Relaxed structures from a DFT study of ZrCl4 adsorbed on bare NiSi(010), in the setting Pnma, whose b is the shortest axis

They can include metastable forms and reference structures, such as a clean host or a free molecule. Learned potentials proposed many of the starting structures, and made any amorphous part.

A slab (40 Ni and 40 Si atoms), relaxed in r2SCAN+rVV10 with the first 32 atoms held:
80
Lattice="10.1792 0 0 0 11.0949 0 0 0 24" pbc="T T F"
Si 4.181 0.468 5
Si 9.271 0.468 5
Si 1.636 2.305 5
Si 6.726 2.305 5
Ni 5.048 3.819 5
Ni 10.138 3.819 5
Ni 2.503 4.502 5
Ni 7.593 4.502 5
Si 4.181 6.016 5
Si 9.271 6.016 5
Si 1.636 7.853 5
Si 6.726 7.853 5
Ni 5.048 9.367 5
Ni 10.138 9.367 5
Ni 2.503 10.049 5
Ni 7.593 10.049 5
Ni 2.586 1.046 6.674
Ni 7.676 1.046 6.674
Ni 0.041 1.728 6.674
Ni 5.131 1.728 6.674
Si 3.453 3.242 6.674
Si 8.543 3.242 6.674
Si 0.908 5.079 6.674
Si 5.998 5.079 6.674
Ni 2.586 6.593 6.674
Ni 7.676 6.593 6.674
Ni 0.041 7.276 6.674
Ni 5.131 7.276 6.674
Si 3.453 8.79 6.674
Si 8.543 8.79 6.674
Si 0.908 10.627 6.674
Si 5.998 10.627 6.674
Si 4.179 5.837 8.186
Si 9.258 5.842 8.175
Si 6.745 8.035 8.195
Si 1.62 8.053 8.178
Ni 10.128 3.743 8.346
Ni 4.999 9.442 8.296
Si 4.152 0.552 8.439
Si 1.619 2.187 8.433
Si 6.712 2.203 8.403
Ni 5.033 3.716 8.364
Ni 2.477 4.382 8.371
Ni 7.559 4.395 8.369
Ni 10.08 9.485 8.352
Ni 7.579 10.146 8.383
Ni 2.438 10.168 8.428
Si 9.262 0.566 8.458
Ni 2.578 6.618 9.584
Ni 7.684 6.635 9.612
Ni 0.017 7.263 9.551
Ni 5.133 7.266 9.588
Si 0.869 5.186 9.888
Si 5.979 5.182 9.892
Si 3.429 8.714 9.876
Si 8.562 8.787 10.022
Ni 0.046 1.753 10.149
Si 5.986 10.494 10.084
Ni 7.618 1.091 10.165
Ni 5.125 1.674 10.218
Si 3.519 3.273 10.166
Si 8.533 3.26 10.167
Ni 2.521 1.072 10.296
Si 0.686 10.605 10.338
Ni 2.493 4.92 11.442
Ni 10.05 4.177 11.545
Ni 7.568 4.971 11.489
Si 9.392 6.424 11.544
Si 6.835 7.524 11.541
Ni 4.947 8.877 11.522
Ni 2.413 9.739 11.512
Si 1.577 2.776 11.562
Ni 4.969 4.247 11.584
Si 4.258 6.462 11.581
Si 1.874 7.458 11.614
Ni 0.034 8.711 11.558
Ni 7.407 9.768 11.647
Si 4.139 0.048 11.713
Si 6.705 2.845 11.766
Si 6.374 0.616 12.32

A slab (4 Cl, 40 Ni, 40 Si and 1 Zr atoms), relaxed in rev-vdW-DF2 with the first 32 atoms held:
85
Lattice="10.2708 0 0 0 11.1947 0 0 0 28.252" pbc="T T F"
Si 4.219 0.472 5.045
Si 9.354 0.472 5.045
Si 1.651 2.326 5.045
Si 6.787 2.326 5.045
Ni 5.093 3.853 5.045
Ni 10.229 3.853 5.045
Ni 2.526 4.543 5.045
Ni 7.661 4.543 5.045
Si 4.219 6.07 5.045
Si 9.354 6.07 5.045
Si 1.651 7.924 5.045
Si 6.787 7.924 5.045
Ni 5.093 9.451 5.045
Ni 10.229 9.451 5.045
Ni 2.526 10.139 5.045
Ni 7.661 10.139 5.045
Ni 2.609 1.055 6.734
Ni 7.745 1.055 6.734
Ni 0.041 1.744 6.734
Ni 5.177 1.744 6.734
Si 3.484 3.271 6.734
Si 8.62 3.271 6.734
Si 0.916 5.125 6.734
Si 6.052 5.125 6.734
Ni 2.609 6.652 6.734
Ni 7.745 6.652 6.734
Ni 0.041 7.341 6.734
Ni 5.177 7.341 6.734
Si 3.484 8.869 6.734
Si 8.62 8.869 6.734
Si 0.916 10.723 6.734
Si 6.052 10.723 6.734
Si 4.208 5.886 8.25
Si 1.612 8.12 8.238
Si 9.339 5.918 8.271
Si 6.778 8.108 8.261
Ni 5.088 3.746 8.434
Ni 10.21 3.761 8.45
Ni 5.033 9.55 8.418
Ni 10.173 9.579 8.441
Ni 7.654 10.249 8.428
Si 4.182 0.56 8.498
Si 1.617 2.2 8.501
Si 6.774 2.206 8.49
Ni 2.494 4.41 8.453
Ni 7.636 4.428 8.456
Ni 2.465 10.25 8.469
Si 9.344 0.609 8.565
Ni 2.592 6.696 9.626
Ni 7.741 6.712 9.705
Ni 5.143 7.335 9.672
Ni 0.015 7.351 9.714
Si 0.887 5.226 9.961
Si 6.028 5.24 9.958
Si 3.4 8.825 10.022
Si 8.585 8.878 10.062
Si 6.149 10.545 10.212
Ni 2.573 1.075 10.34
Ni 7.708 1.098 10.299
Ni 5.17 1.685 10.281
Si 3.565 3.316 10.255
Si 8.643 3.262 10.263
Si 0.859 10.61 10.323
Ni 0.078 1.709 10.394
Ni 2.52 5.027 11.527
Ni 7.638 4.976 11.559
Si 6.858 7.585 11.639
Ni 5.011 8.971 11.599
Si 4.215 0.027 11.732
Si 1.668 2.846 11.72
Ni 10.156 4.205 11.656
Ni 5.024 4.291 11.678
Si 9.452 6.42 11.651
Si 4.323 6.512 11.704
Si 1.802 7.467 11.651
Ni 10.222 8.824 11.727
Si 6.733 2.842 11.845
Ni 2.458 9.765 11.867
Ni 7.556 9.851 11.88
Si 6.418 0.623 12.495
Zr 0.351 0.359 12.922
Cl 9.119 9.607 13.589
Cl 2.173 2.141 13.748
Cl 2.018 10.167 14.137
Cl 9.13 1.737 14.207

A slab (4 Cl, 40 Ni, 40 Si and 1 Zr atoms), relaxed in vdW-DF2 with the first 32 atoms held:
85
Lattice="10.5823 0 0 0 11.5342 0 0 0 29.1088" pbc="T T F"
Si 4.347 0.486 5.198
Si 9.638 0.486 5.198
Si 1.701 2.396 5.198
Si 6.992 2.396 5.198
Ni 5.248 3.97 5.198
Ni 10.54 3.97 5.198
Ni 2.602 4.68 5.198
Ni 7.894 4.68 5.198
Si 4.347 6.254 5.198
Si 9.638 6.254 5.198
Si 1.701 8.164 5.198
Si 6.992 8.164 5.198
Ni 5.248 9.738 5.198
Ni 10.54 9.738 5.198
Ni 2.602 10.447 5.198
Ni 7.894 10.447 5.198
Ni 2.688 1.087 6.938
Ni 7.98 1.087 6.938
Ni 0.043 1.796 6.938
Ni 5.334 1.796 6.938
Si 3.59 3.37 6.938
Si 8.881 3.37 6.938
Si 0.944 5.28 6.938
Si 6.236 5.28 6.938
Ni 2.688 6.854 6.938
Ni 7.98 6.854 6.938
Ni 0.043 7.564 6.938
Ni 5.334 7.564 6.938
Si 3.59 9.138 6.938
Si 8.881 9.138 6.938
Si 0.944 11.048 6.938
Si 6.236 11.048 6.938
Si 4.34 6.101 8.516
Si 9.601 6.124 8.528
Si 1.653 8.341 8.494
Si 6.984 8.314 8.532
Si 4.287 0.529 8.708
Si 1.647 2.309 8.724
Si 6.964 2.339 8.681
Ni 5.262 3.919 8.658
Ni 10.544 3.933 8.675
Ni 2.6 4.544 8.699
Ni 7.899 4.561 8.715
Ni 5.222 9.832 8.665
Ni 10.516 9.887 8.727
Ni 2.562 10.504 8.701
Ni 7.912 10.502 8.679
Si 9.621 0.581 8.816
Ni 2.673 6.914 9.949
Ni 5.308 7.532 10.035
Ni 0 7.551 10
Ni 7.975 6.946 10.091
Si 0.936 5.422 10.233
Si 6.251 5.418 10.244
Si 3.528 9.064 10.289
Si 8.893 9.148 10.395
Ni 7.915 1.17 10.478
Ni 5.311 1.717 10.499
Si 3.669 3.37 10.537
Si 6.329 10.949 10.473
Ni 2.659 1.141 10.598
Si 8.93 3.296 10.572
Ni 0.087 1.72 10.697
Si 0.908 10.973 10.681
Ni 7.92 4.987 11.825
Ni 2.623 5.08 11.792
Ni 10.501 4.321 11.916
Ni 5.199 4.375 11.931
Ni 5.164 9.375 11.852
Si 1.709 2.917 12.041
Si 9.73 6.563 11.982
Si 7.041 7.995 11.973
Si 4.374 0.1 12.065
Si 4.437 6.614 12.115
Si 2.02 7.783 12.058
Ni 0.057 9.032 12.06
Ni 2.605 10.126 12.142
Si 6.924 2.889 12.161
Ni 7.754 10.253 12.161
Si 6.582 0.677 12.872
Zr 0.465 0.342 13.395
Cl 9.45 9.948 13.973
Cl 2.275 2.24 14.135
Cl 9.483 1.779 14.602
Cl 2.154 10.509 14.623

A slab (40 Ni and 40 Si atoms), relaxed in rev-vdW-DF2 with the first 32 atoms held:
80
Lattice="10.2708 0 0 0 11.1947 0 0 0 28.252" pbc="T T F"
Si 4.219 0.472 5.045
Si 9.354 0.472 5.045
Si 1.651 2.326 5.045
Si 6.787 2.326 5.045
Ni 5.093 3.853 5.045
Ni 10.229 3.853 5.045
Ni 2.526 4.543 5.045
Ni 7.661 4.543 5.045
Si 4.219 6.07 5.045
Si 9.354 6.07 5.045
Si 1.651 7.924 5.045
Si 6.787 7.924 5.045
Ni 5.093 9.451 5.045
Ni 10.229 9.451 5.045
Ni 2.526 10.139 5.045
Ni 7.661 10.139 5.045
Ni 2.609 1.055 6.734
Ni 7.745 1.055 6.734
Ni 0.041 1.744 6.734
Ni 5.177 1.744 6.734
Si 3.484 3.271 6.734
Si 8.62 3.271 6.734
Si 0.916 5.125 6.734
Si 6.052 5.125 6.734
Ni 2.609 6.652 6.734
Ni 7.745 6.652 6.734
Ni 0.041 7.341 6.734
Ni 5.177 7.341 6.734
Si 3.484 8.869 6.734
Si 8.62 8.869 6.734
Si 0.916 10.723 6.734
Si 6.052 10.723 6.734
Si 4.205 5.905 8.268
Si 9.329 5.904 8.255
Si 1.626 8.114 8.258
Si 6.794 8.093 8.272
Ni 5.074 3.758 8.435
Ni 10.216 3.782 8.418
Ni 2.498 4.423 8.441
Ni 7.627 4.433 8.443
Ni 5.043 9.527 8.367
Ni 10.172 9.572 8.422
Si 4.173 0.557 8.509
Si 9.329 0.573 8.528
Si 1.62 2.208 8.504
Si 6.756 2.223 8.476
Ni 7.645 10.23 8.451
Ni 2.453 10.257 8.501
Ni 0.014 7.323 9.65
Ni 2.599 6.685 9.692
Ni 7.752 6.703 9.721
Ni 5.177 7.329 9.694
Si 0.887 5.228 9.971
Si 6.042 5.227 9.972
Si 3.468 8.803 9.96
Si 8.65 8.877 10.096
Ni 7.686 1.102 10.246
Ni 0.044 1.76 10.234
Si 3.55 3.309 10.25
Si 6.044 10.591 10.163
Ni 5.165 1.689 10.293
Si 8.617 3.289 10.254
Ni 2.544 1.085 10.376
Si 0.708 10.695 10.424
Ni 10.146 4.212 11.643
Ni 2.515 4.952 11.553
Ni 7.641 4.997 11.591
Ni 5 8.976 11.623
Ni 2.444 9.834 11.618
Si 1.585 2.786 11.672
Ni 5.014 4.285 11.678
Si 4.301 6.511 11.712
Si 9.48 6.469 11.666
Si 1.897 7.548 11.741
Si 6.916 7.635 11.663
Ni 0.028 8.8 11.667
Ni 7.501 9.885 11.736
Si 4.174 0.068 11.815
Si 6.75 2.86 11.854
Si 6.437 0.618 12.455

A slab (40 Ni and 40 Si atoms), relaxed in vdW-DF2 with the first 32 atoms held:
80
Lattice="10.5823 0 0 0 11.5342 0 0 0 29.1088" pbc="T T F"
Si 4.347 0.486 5.198
Si 9.638 0.486 5.198
Si 1.701 2.396 5.198
Si 6.992 2.396 5.198
Ni 5.248 3.97 5.198
Ni 10.54 3.97 5.198
Ni 2.602 4.68 5.198
Ni 7.894 4.68 5.198
Si 4.347 6.254 5.198
Si 9.638 6.254 5.198
Si 1.701 8.164 5.198
Si 6.992 8.164 5.198
Ni 5.248 9.738 5.198
Ni 10.54 9.738 5.198
Ni 2.602 10.447 5.198
Ni 7.894 10.447 5.198
Ni 2.688 1.087 6.938
Ni 7.98 1.087 6.938
Ni 0.043 1.796 6.938
Ni 5.334 1.796 6.938
Si 3.59 3.37 6.938
Si 8.881 3.37 6.938
Si 0.944 5.28 6.938
Si 6.236 5.28 6.938
Ni 2.688 6.854 6.938
Ni 7.98 6.854 6.938
Ni 0.043 7.564 6.938
Ni 5.334 7.564 6.938
Si 3.59 9.138 6.938
Si 8.881 9.138 6.938
Si 0.944 11.048 6.938
Si 6.236 11.048 6.938
Si 9.585 6.138 8.533
Si 4.324 6.181 8.602
Si 1.688 8.281 8.56
Si 6.97 8.254 8.577
Ni 5.236 9.792 8.636
Si 4.285 0.515 8.708
Si 9.6 0.506 8.737
Si 1.647 2.341 8.719
Si 6.946 2.38 8.656
Ni 5.246 3.962 8.667
Ni 10.547 3.969 8.656
Ni 2.605 4.592 8.675
Ni 7.893 4.589 8.697
Ni 10.522 9.832 8.662
Ni 2.574 10.477 8.693
Ni 7.902 10.456 8.699
Ni 10.576 7.527 9.98
Ni 2.688 6.911 10.191
Ni 7.98 6.956 10.2
Ni 5.338 7.524 10.238
Si 0.937 5.427 10.286
Si 6.281 5.396 10.284
Si 3.579 9.056 10.271
Ni 7.915 1.17 10.398
Si 3.611 3.312 10.449
Si 6.22 11.07 10.364
Ni 0.04 1.731 10.451
Ni 5.321 1.762 10.476
Si 8.912 3.296 10.517
Si 9.027 9.187 10.478
Ni 2.609 1.13 10.585
Si 0.765 11.002 10.706
Ni 2.562 4.793 11.808
Ni 7.962 4.934 11.837
Ni 5.174 9.586 11.842
Ni 10.497 4.246 11.892
Ni 5.137 4.316 11.895
Si 7.065 8.218 11.932
Ni 2.607 10.302 11.892
Si 1.575 2.699 12.041
Si 9.769 6.579 12.009
Ni 0.234 9.006 12.023
Ni 7.765 10.416 11.962
Si 6.931 2.905 12.146
Si 4.3 0.267 12.153
Si 4.177 6.501 12.158
Si 2.311 8.091 12.439
Si 6.582 0.688 12.854
